Relaxed structures from a DFT study of an adlayer of iPr-amd on Ni/Si-terminated NiSi(111)

They can include metastable forms and reference structures, such as a clean host or a free molecule. Learned potentials proposed many of the starting structures, and made any amorphous part.

A slab (C16H34N4Ni56Si64), relaxed in rev-vdW-DF2 with the first 68 atoms held:
174
Lattice="12.7812 0 0 -2.3901 12.0786 0 0 0 27.5" pbc="T T F"
Si 12.391 1.375 6
Si 5.402 4.395 6
Si 11.195 7.415 6
Si 4.207 10.434 6
Ni 7.761 0.351 6.214
Ni 0.773 3.371 6.214
Ni 6.566 6.391 6.214
Ni -0.422 9.41 6.214
Si 2.795 2.331 6.349
Si 8.588 5.351 6.349
Si 1.6 8.37 6.349
Si 7.393 11.39 6.349
Si 8.068 2.721 6.425
Si 1.08 5.741 6.425
Si 6.873 8.76 6.425
Si -0.115 11.78 6.425
Ni 10.09 1.681 6.56
Ni 3.102 4.701 6.56
Ni 8.895 7.721 6.56
Ni 1.907 10.74 6.56
Si 5.46 0.657 6.774
Si 11.253 3.677 6.774
Si 4.265 6.697 6.774
Si 10.058 9.716 6.774
Ni 4.741 2.824 7.511
Ni 10.534 5.844 7.511
Ni 3.546 8.863 7.511
Ni 9.339 11.883 7.511
Ni 1.213 1.257 7.78
Ni 7.007 4.277 7.78
Ni 0.018 7.296 7.78
Ni 5.811 10.316 7.78
Si 7.483 0.404 8.517
Si 0.494 3.424 8.517
Si 6.288 6.443 8.517
Si -0.701 9.463 8.517
Ni 8.646 2.4 8.731
Ni 1.658 5.42 8.731
Ni 7.451 8.439 8.731
Ni 0.463 11.459 8.731
Si 10.668 1.36 8.866
Si 3.16 1.75 8.942
Si 3.68 4.379 8.866
Si 8.953 4.77 8.942
Si 9.473 7.399 8.866
Si 1.965 7.789 8.942
Si 2.485 10.419 8.866
Si 7.758 10.809 8.942
Ni 5.182 0.71 9.077
Ni 10.975 3.73 9.077
Ni 3.987 6.749 9.077
Ni 9.78 9.769 9.077
Si 6.345 2.706 9.291
Si -0.643 5.725 9.291
Si 5.15 8.745 9.291
Si -1.838 11.765 9.291
Ni -0.167 1.853 10.028
Ni 5.627 4.873 10.028
Ni -1.362 7.892 10.028
Ni 4.432 10.912 10.028
Ni 9.087 0.286 10.296
Ni 2.099 3.305 10.296
Ni 7.892 6.325 10.296
Ni 0.903 9.345 10.296
Si 8.368 2.453 11.033
Si 1.38 5.472 11.033
Si 7.173 8.492 11.033
Si 0.185 11.512 11.033
Ni 3.719 1.423 11.23
Ni 9.503 4.454 11.238
Ni 2.522 7.488 11.227
Ni 8.332 10.474 11.214
Si 5.731 0.353 11.41
Si 11.514 3.376 11.415
Si 4.53 6.412 11.423
Si 10.364 9.43 11.42
Si 2.852 9.836 11.45
Si 11.012 0.767 11.501
Ni 6.012 2.726 11.525
Si 4 3.824 11.489
Si 9.824 6.826 11.465
Ni -0.945 5.758 11.593
Ni 4.866 8.769 11.558
Ni -2.129 11.797 11.579
Si 0.24 7.739 11.724
Si 1.438 1.72 11.792
Si 6.042 10.777 11.784
Si 7.206 4.723 11.854
Ni 7.688 0.879 12.515
Ni 0.685 3.889 12.515
Ni 6.491 6.929 12.597
Ni -0.492 9.949 12.609
Ni 8.742 8.393 12.835
Ni 1.761 11.379 12.848
Ni 9.923 2.339 12.87
Ni 2.918 5.409 12.917
Si 3.406 1.35 13.627
Si 9.245 4.433 13.602
Ni 3.374 9.508 13.637
Si 8.018 10.463 13.59
Ni 11.489 0.477 13.737
Ni 4.497 3.469 13.697
Ni 10.296 6.504 13.706
Si 6.415 2.33 13.814
Ni -0.176 7.574 13.87
Si 5.277 8.412 13.915
Si -1.767 11.409 13.941
Ni 1.043 1.603 13.99
Si 11.892 2.839 14.035
Si -0.576 5.316 13.958
Si 4.919 5.826 13.963
Si 10.697 8.855 13.996
Ni 5.668 10.687 13.979
Si 3.717 11.871 13.987
Ni 6.935 4.68 14.147
Si 2.281 7.362 14.126
Si 2.275 3.509 14.22
Si 1.172 9.495 14.153
Si 9.263 0.536 14.279
Si 8.093 6.693 14.264
H 8.027 8.915 15.734
H 0.46 11.421 15.698
H 7.517 2.639 15.874
H 2.578 5.428 15.863
N 7.795 6.919 16.049
N 2.171 7.416 16.033
N 1.216 9.55 15.985
N 7.367 4.659 16.124
C 7.916 8.281 16.632
C 0.761 10.84 16.588
H 2.795 11.629 16.636
C 7.489 3.32 16.748
C 2.46 6.123 16.715
C 1.685 8.488 16.678
H 5.759 8.592 16.697
C 7.649 5.769 16.772
H 4.612 6.431 16.776
H 5.348 3.028 16.887
H 9.657 3.45 16.892
H 0.34 5.726 17.011
H 10.057 8.075 16.971
H -1.237 10.081 16.953
C 1.874 11.668 17.238
H 3.935 0.64 17.28
C 6.644 8.781 17.324
C 3.807 6.083 17.442
C -0.499 10.728 17.447
H 8.954 1.946 17.519
C 6.237 2.909 17.526
C 8.813 3.037 17.468
C 1.296 5.544 17.527
C 9.18 8.522 17.464
H 9.348 9.607 17.539
H 6.719 9.872 17.458
H -0.947 11.73 17.544
H 1.429 4.453 17.596
H 4.029 5.041 17.718
H 6.316 1.848 17.809
C 1.607 8.509 18.18
C 7.857 5.811 18.264
H 6.475 8.332 18.314
H 2.115 11.361 18.267
H 6.086 3.496 18.445
H 3.834 6.688 18.361
H 8.861 3.426 18.494
H 8.932 5.803 18.498
H 9.109 8.128 18.488
H 0.6 8.207 18.508
H -0.306 10.345 18.458
H 1.23 5.938 18.55
H 2.332 7.831 18.631
H 1.795 9.514 18.564
H 7.431 6.723 18.69
H 7.388 4.957 18.755

A slab (C16H34N4Ni56Si64), relaxed in rev-vdW-DF2 with the first 68 atoms held:
174
Lattice="12.7812 0 0 -2.3901 12.0786 0 0 0 27.5" pbc="T T F"
Si 12.391 1.375 6
Si 5.402 4.395 6
Si 11.195 7.415 6
Si 4.207 10.434 6
Ni 7.761 0.351 6.214
Ni 0.773 3.371 6.214
Ni 6.566 6.391 6.214
Ni -0.422 9.41 6.214
Si 2.795 2.331 6.349
Si 8.588 5.351 6.349
Si 1.6 8.37 6.349
Si 7.393 11.39 6.349
Si 8.068 2.721 6.425
Si 1.08 5.741 6.425
Si 6.873 8.76 6.425
Si -0.115 11.78 6.425
Ni 10.09 1.681 6.56
Ni 3.102 4.701 6.56
Ni 8.895 7.721 6.56
Ni 1.907 10.74 6.56
Si 5.46 0.657 6.774
Si 11.253 3.677 6.774
Si 4.265 6.697 6.774
Si 10.058 9.716 6.774
Ni 4.741 2.824 7.511
Ni 10.534 5.844 7.511
Ni 3.546 8.863 7.511
Ni 9.339 11.883 7.511
Ni 1.213 1.257 7.78
Ni 7.007 4.277 7.78
Ni 0.018 7.296 7.78
Ni 5.811 10.316 7.78
Si 7.483 0.404 8.517
Si 0.494 3.424 8.517
Si 6.288 6.443 8.517
Si -0.701 9.463 8.517
Ni 8.646 2.4 8.731
Ni 1.658 5.42 8.731
Ni 7.451 8.439 8.731
Ni 0.463 11.459 8.731
Si 10.668 1.36 8.866
Si 3.16 1.75 8.942
Si 3.68 4.379 8.866
Si 8.953 4.77 8.942
Si 9.473 7.399 8.866
Si 1.965 7.789 8.942
Si 2.485 10.419 8.866
Si 7.758 10.809 8.942
Ni 5.182 0.71 9.077
Ni 10.975 3.73 9.077
Ni 3.987 6.749 9.077
Ni 9.78 9.769 9.077
Si 6.345 2.706 9.291
Si -0.643 5.725 9.291
Si 5.15 8.745 9.291
Si -1.838 11.765 9.291
Ni -0.167 1.853 10.028
Ni 5.627 4.873 10.028
Ni -1.362 7.892 10.028
Ni 4.432 10.912 10.028
Ni 9.087 0.286 10.296
Ni 2.099 3.305 10.296
Ni 7.892 6.325 10.296
Ni 0.903 9.345 10.296
Si 8.368 2.453 11.033
Si 1.38 5.472 11.033
Si 7.173 8.492 11.033
Si 0.185 11.512 11.033
Ni 3.724 1.437 11.236
Ni 9.528 4.439 11.213
Ni 2.529 7.458 11.215
Ni 8.3 10.5 11.257
Si 5.757 0.379 11.413
Si 11.015 0.801 11.44
Si 11.572 3.412 11.402
Si 4.555 6.406 11.403
Si 10.32 9.412 11.417
Si 4.034 3.807 11.469
Si 9.812 6.812 11.507
Ni 4.83 8.772 11.528
Si 2.822 9.844 11.477
Ni -2.16 11.782 11.53
Ni 6.056 2.747 11.588
Ni -0.935 5.772 11.576
Si 7.237 4.751 11.794
Si 0.244 7.766 11.794
Si 1.422 1.712 11.856
Si 6.003 10.781 11.878
Ni 6.504 6.94 12.527
Ni -0.496 9.941 12.517
Ni 7.685 0.918 12.618
Ni 0.719 3.936 12.605
Ni 9.961 2.375 12.828
Ni 2.961 5.397 12.843
Ni 8.731 8.396 12.874
Ni 1.745 11.408 12.853
Si 3.494 1.446 13.595
Si 9.214 4.443 13.582
Si 2.222 7.459 13.596
Si 8.044 10.49 13.638
Ni 11.522 0.491 13.661
Ni 4.53 3.537 13.707
Ni 10.305 6.536 13.738
Ni 3.322 9.554 13.699
Si 5.275 8.447 13.822
Si -1.748 11.412 13.82
Si -0.546 5.408 13.942
Si 6.451 2.401 13.965
Si 11.931 2.84 13.959
Ni 6.859 4.675 13.992
Si 4.924 5.904 13.993
Ni -0.138 7.687 13.99
Si 10.698 8.9 14.036
Si 3.689 11.921 13.996
Ni 1.173 1.677 14.144
Ni 5.734 10.797 14.181
Si 9.323 0.69 14.269
Si 2.32 3.688 14.264
Si 8.08 6.597 14.295
Si 1.091 9.607 14.275
H 9.496 2.931 15.679
H 2.335 5.883 15.739
H -0.559 11.703 15.84
N 9.128 0.967 16.049
N 1.623 1.635 16.12
N 2.065 3.893 16.054
H 5.329 8.939 16.115
N 5.922 10.891 16.193
C 9.384 2.329 16.597
C 2.236 5.251 16.639
C 1.782 0.289 16.726
H 11.539 2.067 16.778
C 1.919 2.741 16.772
H 7.247 2.712 16.798
H 0.083 5.558 16.785
C 6.392 11.957 16.805
H 3.947 0.477 16.873
H 4.38 4.966 16.924
C 5.573 9.65 16.924
H 10.045 11.981 16.863
H 7.637 8.987 17.041
H 3.466 10.125 17.029
C 8.183 2.94 17.33
H 8.294 4.035 17.339
C 3.115 0.029 17.441
C 10.705 2.495 17.355
C 3.533 5.451 17.433
C 0.993 5.776 17.365
H 10.904 3.572 17.481
H 3.75 6.529 17.487
H 1.068 6.871 17.454
H 0.893 11.02 17.47
C -1.842 11.9 17.5
C 6.732 8.975 17.669
C 4.264 9.786 17.708
H 6.47 7.92 17.847
H -1.717 10.841 17.777
H 3.974 8.802 18.111
C 2.133 2.774 18.263
C 6.666 12.004 18.287
H 0.372 0.4 18.421
H 10.696 2.036 18.354
H 8.086 2.609 18.374
H 0.87 5.369 18.379
H 3.152 0.399 18.475
H 3.208 2.757 18.495
H 3.472 5.073 18.463
H 7.728 11.763 18.457
H 6.974 9.427 18.64
H 4.317 10.49 18.551
H 8.873 0.92 18.698
H 1.657 1.921 18.75
H 1.714 3.688 18.693
H 6.06 11.288 18.841

A slab (C16H34N4Ni56Si64), relaxed in rev-vdW-DF2 with the first 68 atoms held:
174
Lattice="12.7812 0 0 -2.3901 12.0786 0 0 0 27.5" pbc="T T F"
Si 12.391 1.375 6
Si 5.402 4.395 6
Si 11.195 7.415 6
Si 4.207 10.434 6
Ni 7.761 0.351 6.214
Ni 0.773 3.371 6.214
Ni 6.566 6.391 6.214
Ni -0.422 9.41 6.214
Si 2.795 2.331 6.349
Si 8.588 5.351 6.349
Si 1.6 8.37 6.349
Si 7.393 11.39 6.349
Si 8.068 2.721 6.425
Si 1.08 5.741 6.425
Si 6.873 8.76 6.425
Si -0.115 11.78 6.425
Ni 10.09 1.681 6.56
Ni 3.102 4.701 6.56
Ni 8.895 7.721 6.56
Ni 1.907 10.74 6.56
Si 5.46 0.657 6.774
Si 11.253 3.677 6.774
Si 4.265 6.697 6.774
Si 10.058 9.716 6.774
Ni 4.741 2.824 7.511
Ni 10.534 5.844 7.511
Ni 3.546 8.863 7.511
Ni 9.339 11.883 7.511
Ni 1.213 1.257 7.78
Ni 7.007 4.277 7.78
Ni 0.018 7.296 7.78
Ni 5.811 10.316 7.78
Si 7.483 0.404 8.517
Si 0.494 3.424 8.517
Si 6.288 6.443 8.517
Si -0.701 9.463 8.517
Ni 8.646 2.4 8.731
Ni 1.658 5.42 8.731
Ni 7.451 8.439 8.731
Ni 0.463 11.459 8.731
Si 10.668 1.36 8.866
Si 3.16 1.75 8.942
Si 3.68 4.379 8.866
Si 8.953 4.77 8.942
Si 9.473 7.399 8.866
Si 1.965 7.789 8.942
Si 2.485 10.419 8.866
Si 7.758 10.809 8.942
Ni 5.182 0.71 9.077
Ni 10.975 3.73 9.077
Ni 3.987 6.749 9.077
Ni 9.78 9.769 9.077
Si 6.345 2.706 9.291
Si -0.643 5.725 9.291
Si 5.15 8.745 9.291
Si -1.838 11.765 9.291
Ni -0.167 1.853 10.028
Ni 5.627 4.873 10.028
Ni -1.362 7.892 10.028
Ni 4.432 10.912 10.028
Ni 9.087 0.286 10.296
Ni 2.099 3.305 10.296
Ni 7.892 6.325 10.296
Ni 0.903 9.345 10.296
Si 8.368 2.453 11.033
Si 1.38 5.472 11.033
Si 7.173 8.492 11.033
Si 0.185 11.512 11.033
Ni 3.735 1.419 11.212
Ni 9.518 4.439 11.215
Ni 8.322 10.497 11.236
Ni 2.507 7.482 11.262
Si 5.777 0.392 11.4
Si 11.544 3.386 11.404
Si 4.527 6.393 11.418
Si 10.355 9.44 11.411
Si 2.832 9.859 11.439
Si 11.023 0.787 11.47
Si 4.019 3.793 11.506
Ni -0.963 5.752 11.529
Si 9.81 6.825 11.471
Ni 4.828 8.763 11.53
Ni 6.053 2.752 11.575
Ni -2.126 11.806 11.591
Si 1.444 1.731 11.794
Si 7.232 4.746 11.794
Si 0.211 7.762 11.877
Si 6.02 10.771 11.856
Ni 0.712 3.92 12.529
Ni 6.492 6.921 12.518
Ni 7.707 0.916 12.603
Ni -0.498 9.977 12.621
Ni 9.95 2.377 12.843
Ni 8.728 8.386 12.848
Ni 1.776 11.429 12.829
Ni 2.938 5.377 12.875
Si 3.423 1.42 13.58
Si 9.211 4.438 13.595
Si 2.244 7.467 13.646
Si 8.088 10.504 13.596
Ni 11.517 0.516 13.709
Ni 4.514 3.515 13.736
Ni 10.312 6.53 13.687
Ni 3.336 9.546 13.661
Si -0.501 5.435 13.823
Si 5.24 8.393 13.819
Si 6.445 2.39 13.939
Si 3.746 11.898 13.949
Ni 1.066 1.653 13.992
Si 11.912 2.886 13.994
Ni 6.851 4.668 13.99
Si 4.906 5.88 14.035
Si 10.668 8.902 13.981
Si -1.734 11.458 13.973
Ni 5.768 10.739 14.143
Ni -0.069 7.778 14.179
Si 9.308 0.67 14.265
Si 2.292 3.57 14.29
Si 8.084 6.586 14.276
Si 1.142 9.741 14.278
H 9.273 2.876 15.733
H 1.243 12.009 15.669
H 6.382 8.689 15.851
N 9.043 0.881 16.053
H -1.105 6.203 16.121
N 0.907 10.04 16.052
N 6.201 10.703 16.123
N -0.057 7.946 16.186
H 1.228 5.603 16.547
C 9.186 2.243 16.634
C 1.179 11.404 16.59
C 6.346 9.358 16.734
H 3.345 11.149 16.669
H 7.028 2.501 16.782
C 0.422 9.004 16.803
C 6.501 11.809 16.773
H 11.34 2.026 16.912
C -0.573 6.759 16.911
H 4.214 8.989 16.886
H 8.512 9.527 16.863
H -0.946 11.762 16.926
C 2.537 11.577 17.281
H 5.127 0.576 17.397
H 2.507 1.027 17.375
C 10.477 2.474 17.429
C 7.932 2.745 17.359
H 7.981 3.842 17.439
C 0.551 5.834 17.384
C 7.681 9.089 17.44
C 0.021 12.009 17.391
H 10.657 3.558 17.501
H 7.839 7.999 17.472
C 5.112 8.907 17.518
H 10.444 7.824 17.614
H 0.126 4.884 17.745
H 5.23 7.849 17.8
C 11.121 7.03 17.961
H 10.52 6.115 18.08
H 1.154 6.266 18.198
C 0.485 9.107 18.308
H 2.585 11.122 18.282
C 6.722 11.844 18.263
H 7.821 2.342 18.376
H 4.944 9.49 18.436
H 0.008 11.689 18.442
H 10.431 2.078 18.453
H 7.73 9.462 18.472
H 7.798 11.826 18.489
H 1.267 9.799 18.621
H 8.697 0.681 18.694
H 0.699 8.13 18.749
H -0.472 9.46 18.716
H 6.247 10.992 18.754
H -1.276 7.3 18.954

A slab (C24H51N6Ni56Si64), relaxed in rev-vdW-DF2 with the first 68 atoms held:
201
Lattice="12.7812 0 0 -2.3901 12.0786 0 0 0 27.5" pbc="T T F"
Si 12.391 1.375 6
Si 5.402 4.395 6
Si 11.195 7.415 6
Si 4.207 10.434 6
Ni 7.761 0.351 6.214
Ni 0.773 3.371 6.214
Ni 6.566 6.391 6.214
Ni -0.422 9.41 6.214
Si 2.795 2.331 6.349
Si 8.588 5.351 6.349
Si 1.6 8.37 6.349
Si 7.393 11.39 6.349
Si 8.068 2.721 6.425
Si 1.08 5.741 6.425
Si 6.873 8.76 6.425
Si -0.115 11.78 6.425
Ni 10.09 1.681 6.56
Ni 3.102 4.701 6.56
Ni 8.895 7.721 6.56
Ni 1.907 10.74 6.56
Si 5.46 0.657 6.774
Si 11.253 3.677 6.774
Si 4.265 6.697 6.774
Si 10.058 9.716 6.774
Ni 4.741 2.824 7.511
Ni 10.534 5.844 7.511
Ni 3.546 8.863 7.511
Ni 9.339 11.883 7.511
Ni 1.213 1.257 7.78
Ni 7.007 4.277 7.78
Ni 0.018 7.296 7.78
Ni 5.811 10.316 7.78
Si 7.483 0.404 8.517
Si 0.494 3.424 8.517
Si 6.288 6.443 8.517
Si -0.701 9.463 8.517
Ni 8.646 2.4 8.731
Ni 1.658 5.42 8.731
Ni 7.451 8.439 8.731
Ni 0.463 11.459 8.731
Si 10.668 1.36 8.866
Si 3.16 1.75 8.942
Si 3.68 4.379 8.866
Si 8.953 4.77 8.942
Si 9.473 7.399 8.866
Si 1.965 7.789 8.942
Si 2.485 10.419 8.866
Si 7.758 10.809 8.942
Ni 5.182 0.71 9.077
Ni 10.975 3.73 9.077
Ni 3.987 6.749 9.077
Ni 9.78 9.769 9.077
Si 6.345 2.706 9.291
Si -0.643 5.725 9.291
Si 5.15 8.745 9.291
Si -1.838 11.765 9.291
Ni -0.167 1.853 10.028
Ni 5.627 4.873 10.028
Ni -1.362 7.892 10.028
Ni 4.432 10.912 10.028
Ni 9.087 0.286 10.296
Ni 2.099 3.305 10.296
Ni 7.892 6.325 10.296
Ni 0.903 9.345 10.296
Si 8.368 2.453 11.033
Si 1.38 5.472 11.033
Si 7.173 8.492 11.033
Si 0.185 11.512 11.033
Ni 9.538 4.432 11.208
Ni 8.328 10.494 11.223
Ni 3.701 1.444 11.283
Ni 2.497 7.489 11.279
Si 5.756 0.395 11.409
Si 11.026 0.792 11.448
Si 11.574 3.393 11.406
Si 4.024 3.819 11.439
Si 4.533 6.42 11.392
Si 10.362 9.428 11.401
Si 2.829 9.867 11.438
Ni -0.945 5.749 11.544
Si 9.82 6.811 11.469
Ni 4.831 8.772 11.532
Ni 6.05 2.753 11.56
Ni -2.141 11.79 11.557
Si 7.257 4.732 11.767
Si 6.032 10.763 11.847
Si 1.397 1.739 11.916
Si 0.199 7.775 11.901
Ni 6.521 6.902 12.479
Ni 7.727 0.892 12.574
Ni 0.706 3.956 12.646
Ni -0.502 9.995 12.648
Ni 9.934 2.359 12.829
Ni 2.956 5.392 12.849
Ni 8.716 8.367 12.824
Ni 1.773 11.42 12.856
Ni 4.534 3.478 13.629
Si 9.233 4.432 13.589
Ni 3.345 9.498 13.637
Si 8.118 10.504 13.566
Ni 11.515 0.517 13.687
Si 3.409 1.402 13.661
Ni 10.293 6.539 13.695
Si 2.201 7.436 13.666
Si 5.26 8.35 13.821
Si 6.42 2.327 13.883
Si 11.847 2.897 13.95
Ni 6.871 4.612 13.948
Si -0.513 5.503 13.869
Si 4.97 5.852 13.922
Si 10.63 8.922 13.931
Si -1.668 11.577 13.878
Si 3.796 11.851 13.93
Ni 5.811 10.676 14.134
Ni -0.126 7.808 14.225
Si 9.302 0.657 14.261
Ni 1.095 1.804 14.264
Si 2.386 3.7 14.305
Si 8.06 6.557 14.286
Si 1.164 9.708 14.299
H 8.042 2.652 15.63
H 3.646 5.507 15.742
H 6.599 8.633 15.815
H 2.323 11.515 15.773
N 8.912 0.848 16.039
N 2.402 3.947 16.118
N 1.051 9.96 16.106
N 6.329 10.636 16.119
H 10.87 6.872 16.159
N -0.256 8.055 16.246
H 8.839 9.919 16.191
H 12.033 1.107 16.3
N 1.038 2.084 16.294
C 8.404 2.149 16.548
H 10.359 3.106 16.533
H 0.068 5.356 16.518
H 3.647 9.616 16.492
H 4.914 3.446 16.63
H -1.332 11.425 16.551
C 3.36 4.953 16.654
C 6.783 9.329 16.655
C 1.991 10.965 16.672
H 8.629 8.25 16.754
C 6.517 11.768 16.764
H 6.387 1.453 16.914
C 1.775 3.006 16.884
C -1.173 7.113 16.948
C 0.401 9.018 16.857
C 8.287 9.284 16.9
H 3.014 0.534 17.003
C 0.063 1.243 17.041
H 5.487 5.078 17
H 1.989 6.595 17.041
C 9.433 3.116 17.126
H 9.014 4.135 17.07
C 4.669 4.362 17.184
C 3.256 10.332 17.23
C -0.525 5.786 17.339
C 7.176 2.013 17.44
H 4.021 11.107 17.367
C -1.842 11.915 17.394
H 11.456 5.073 17.59
C 2.785 6.042 17.557
H 4.972 8.575 17.632
C 1.398 12.062 17.553
H 6.795 3.019 17.655
H 10.064 11.304 17.659
H 4.593 0.694 17.797
H 3.598 6.752 17.778
C 6.037 8.712 17.843
H 8.553 9.581 17.926
H 6.472 7.713 18.012
H 10.515 8.694 18.01
C 10.793 7.642 18.137
H 9.673 2.908 18.178
H 12.004 2.936 18.165
H 0.122 5.897 18.222
H 9.863 7.055 18.197
H 3.123 9.817 18.192
C 12.194 1.863 18.285
H 4.659 4.144 18.263
C 6.75 11.828 18.255
H -1.167 11.927 18.261
H 11.23 1.366 18.436
H 7.378 1.527 18.404
C 2.013 3.028 18.377
C 0.483 9.102 18.364
H 2.402 5.667 18.517
H 7.617 11.213 18.53
H 0.979 11.703 18.503
H 9.332 0.772 18.588
H 3.007 3.418 18.597
H 1.372 9.641 18.688
H 1.955 2.015 18.785
H 0.522 8.097 18.796
H 6.146 9.282 18.776
H -0.39 9.623 18.78
H 5.881 11.439 18.804
H 1.281 3.659 18.899
H -1.472 7.526 19.099
H -0.005 1.706 19.202

A slab (C24H51N6Ni56Si64), relaxed in rev-vdW-DF2 with the first 68 atoms held:
201
Lattice="12.7812 0 0 -2.3901 12.0786 0 0 0 27.5" pbc="T T F"
Si 12.391 1.375 6
Si 5.402 4.395 6
Si 11.195 7.415 6
Si 4.207 10.434 6
Ni 7.761 0.351 6.214
Ni 0.773 3.371 6.214
Ni 6.566 6.391 6.214
Ni -0.422 9.41 6.214
Si 2.795 2.331 6.349
Si 8.588 5.351 6.349
Si 1.6 8.37 6.349
Si 7.393 11.39 6.349
Si 8.068 2.721 6.425
Si 1.08 5.741 6.425
Si 6.873 8.76 6.425
Si -0.115 11.78 6.425
Ni 10.09 1.681 6.56
Ni 3.102 4.701 6.56
Ni 8.895 7.721 6.56
Ni 1.907 10.74 6.56
Si 5.46 0.657 6.774
Si 11.253 3.677 6.774
Si 4.265 6.697 6.774
Si 10.058 9.716 6.774
Ni 4.741 2.824 7.511
Ni 10.534 5.844 7.511
Ni 3.546 8.863 7.511
Ni 9.339 11.883 7.511
Ni 1.213 1.257 7.78
Ni 7.007 4.277 7.78
Ni 0.018 7.296 7.78
Ni 5.811 10.316 7.78
Si 7.483 0.404 8.517
Si 0.494 3.424 8.517
Si 6.288 6.443 8.517
Si -0.701 9.463 8.517
Ni 8.646 2.4 8.731
Ni 1.658 5.42 8.731
Ni 7.451 8.439 8.731
Ni 0.463 11.459 8.731
Si 10.668 1.36 8.866
Si 3.16 1.75 8.942
Si 3.68 4.379 8.866
Si 8.953 4.77 8.942
Si 9.473 7.399 8.866
Si 1.965 7.789 8.942
Si 2.485 10.419 8.866
Si 7.758 10.809 8.942
Ni 5.182 0.71 9.077
Ni 10.975 3.73 9.077
Ni 3.987 6.749 9.077
Ni 9.78 9.769 9.077
Si 6.345 2.706 9.291
Si -0.643 5.725 9.291
Si 5.15 8.745 9.291
Si -1.838 11.765 9.291
Ni -0.167 1.853 10.028
Ni 5.627 4.873 10.028
Ni -1.362 7.892 10.028
Ni 4.432 10.912 10.028
Ni 9.087 0.286 10.296
Ni 2.099 3.305 10.296
Ni 7.892 6.325 10.296
Ni 0.903 9.345 10.296
Si 8.368 2.453 11.033
Si 1.38 5.472 11.033
Si 7.173 8.492 11.033
Si 0.185 11.512 11.033
Ni 9.54 4.431 11.21
Ni 8.322 10.499 11.237
Ni 3.699 1.444 11.289
Ni 2.498 7.49 11.27
Si 5.757 0.394 11.414
Si 11.574 3.389 11.415
Si 4.024 3.822 11.434
Si 4.538 6.427 11.381
Si 10.359 9.431 11.396
Si 2.832 9.866 11.445
Si 11.02 0.795 11.451
Ni -0.944 5.745 11.544
Si 9.824 6.811 11.457
Ni 4.836 8.778 11.539
Ni -2.149 11.794 11.54
Ni 6.049 2.754 11.56
Si 7.257 4.733 11.766
Si 1.397 1.744 11.928
Si 0.2 7.772 11.891
Si 6.027 10.768 11.876
Ni 6.52 6.908 12.477
Ni 7.729 0.893 12.585
Ni 0.708 3.948 12.646
Ni -0.505 9.996 12.657
Ni 9.941 2.361 12.836
Ni 2.961 5.404 12.83
Ni 8.713 8.36 12.804
Ni 1.771 11.418 12.86
Ni 4.528 3.489 13.629
Si 9.224 4.422 13.588
Ni 3.353 9.504 13.65
Si 8.109 10.507 13.586
Ni 11.521 0.511 13.688
Si 3.42 1.411 13.668
Ni 10.286 6.528 13.68
Si 2.209 7.441 13.652
Si 5.298 8.383 13.835
Si -1.605 11.65 13.799
Si 6.402 2.324 13.882
Ni 6.862 4.608 13.944
Si -0.527 5.481 13.873
Si 4.975 5.867 13.907
Si 10.621 8.907 13.909
Si 3.79 11.855 13.945
Si 11.858 2.883 13.981
Ni -0.132 7.791 14.203
Ni 5.818 10.699 14.191
Si 9.301 0.693 14.293
Ni 1.121 1.815 14.321
Si 2.38 3.743 14.295
Si 8.056 6.547 14.272
Si 1.164 9.69 14.294
H 7.95 2.696 15.631
H 3.729 5.525 15.659
H 8.384 9.203 15.792
H 2.304 11.482 15.81
N 8.912 0.938 16.06
N 2.365 4.086 16.091
H 10.891 6.76 16.091
N 1.01 9.932 16.099
N -0.304 8.031 16.214
H 5.969 8.704 16.216
N 6.23 10.732 16.232
H 9.937 11.698 16.216
N 1.215 2.078 16.363
H 10.138 3.43 16.487
H -1.117 11.361 16.498
C 8.326 2.218 16.556
C 3.323 5.109 16.598
H 0.093 5.344 16.587
H 3.605 9.589 16.613
H 1.941 6.786 16.679
C 1.926 10.938 16.695
H 4.855 3.609 16.759
C 0.331 9 16.837
C 7.979 9.091 16.807
C 6.482 11.874 16.824
H 3.021 0.579 16.916
H 6.359 1.374 16.901
H 11.267 1.567 16.947
C 1.812 3.134 16.894
C -1.209 7.072 16.905
C 6.497 9.42 16.873
C -2.02 11.808 16.936
C 9.272 3.264 17.144
H 8.133 8.049 17.117
H 8.718 4.216 17.204
C 4.538 4.511 17.301
H 5.372 5.23 17.252
C 2.753 6.352 17.279
H 3.564 7.097 17.331
C 3.16 10.308 17.319
C 0.56 1.181 17.357
C 7.092 2.005 17.428
C -0.515 5.799 17.383
H 8.551 9.747 17.481
H 3.905 11.095 17.502
C 1.283 12.037 17.543
H 6.628 2.982 17.613
H 11.493 5.073 17.679
C 11.985 1.742 17.759
H 10.328 8.637 17.794
H 10.499 11.228 17.839
H 4.475 0.607 17.93
H 12.016 2.821 17.953
C 10.659 7.615 18.01
H 9.766 6.974 18.051
H 1.212 1.147 18.244
H 9.63 3.015 18.155
H 0.13 5.983 18.257
H 2.389 6.191 18.306
C 0.341 9.102 18.345
C 6.007 9.118 18.305
H 2.967 9.792 18.27
C 6.785 11.994 18.3
H 7.313 1.559 18.407
C 1.925 3.32 18.393
H 4.367 4.257 18.357
H 5.918 8.023 18.387
H 0.708 11.669 18.403
H 5.03 9.544 18.544
H 7.676 11.399 18.543
H 9.383 0.952 18.573
H 2.278 4.318 18.645
H 11.618 1.235 18.665
H -0.56 9.616 18.707
H 1.204 9.658 18.711
H 2.636 2.589 18.813
H 0.369 8.103 18.791
H 0.963 3.171 18.894
H 5.957 11.622 18.917
H 11.117 7.592 19.008
H 6.726 9.439 19.072
